Relaxed point defects in Cd2GeS4 (I-42m)

Each is one defect in a periodic cell, named by the atoms that it adds and removes. Nearby atoms may have rearranged, and its site needn't be the most stable one. Unless it was free, the lattice is the bulk crystal's, which may come from another functional.

One S vacancy (Cd18Ge9S35), relaxed in r2SCAN:
62
Lattice="-8.9817 -2.9939 -4.9604 -14.9696 -14.9696 -14.8812 5.9878 0 19.8415" pbc="T T T"
S -19.834 -16.285 -16.275
Cd -17.846 -15.05 -12.508
Cd -15.28 -11.442 -11.932
S -19.287 -16.578 -11.038
S -16.587 -13.356 -11.014
S -13.313 -10.427 -10.875
Ge -12.001 -11.987 -9.962
S -13.366 -13.344 -8.866
S -10.559 -10.677 -8.896
Cd -11.972 -8.983 -7.562
Cd -17.95 -14.963 -7.405
Cd -14.967 -11.968 -7.439
S -13.58 -10.317 -6.098
S -10.342 -7.659 -6.113
S -16.335 -13.568 -6.019
Ge -9.042 -9.034 -4.963
Ge -14.951 -14.929 -4.937
Ge -8.567 -3.023 -4.597
S -13.572 -13.54 -3.882
S -10.394 -10.388 -3.863
S -7.65 -7.658 -3.904
S -16.308 -16.296 -3.841
S -4.388 -4.23 -3.816
Cd -6.389 -2.882 -2.828
Cd -12.003 -8.977 -2.452
Cd -11.985 -14.901 -2.429
Cd -9.015 -6.047 -2.426
S -7.367 -4.604 -1.126
S -10.577 -13.319 -1.017
S -10.61 -7.407 -1.001
Ge -5.95 -5.933 -0.05
Ge -11.915 -11.945 0.104
S -1.257 -1.448 1.018
S -7.293 -7.309 1.079
S -4.577 -4.58 1.056
S -10.539 -10.575 1.181
S -13.195 -13.305 1.293
Cd -5.952 -8.94 2.515
Cd -5.969 -2.972 2.462
Cd -8.947 -11.984 2.6
Cd -11.784 -14.885 2.814
S -7.545 -10.322 3.954
S -4.333 -7.605 3.972
S -10.034 -13.62 4.188
Ge -8.923 -8.923 4.988
Ge -2.993 -2.982 4.98
S -10.381 -10.263 6.026
S -1.615 -1.593 6.036
S -7.544 -7.553 6.051
S -4.368 -4.316 6.1
Cd 0.045 -2.945 7.416
Cd -5.911 -8.885 7.469
Cd -2.967 -5.936 7.491
S -1.302 -4.565 8.85
S 1.39 -1.323 8.848
S -4.63 -7.229 8.926
Ge -6.02 -5.855 9.997
S -4.629 -4.485 11.068
Cd -3.037 -5.867 12.443
Cd 0.026 -2.979 12.423
S -1.496 -4.426 13.812
S 1.571 -1.522 13.854
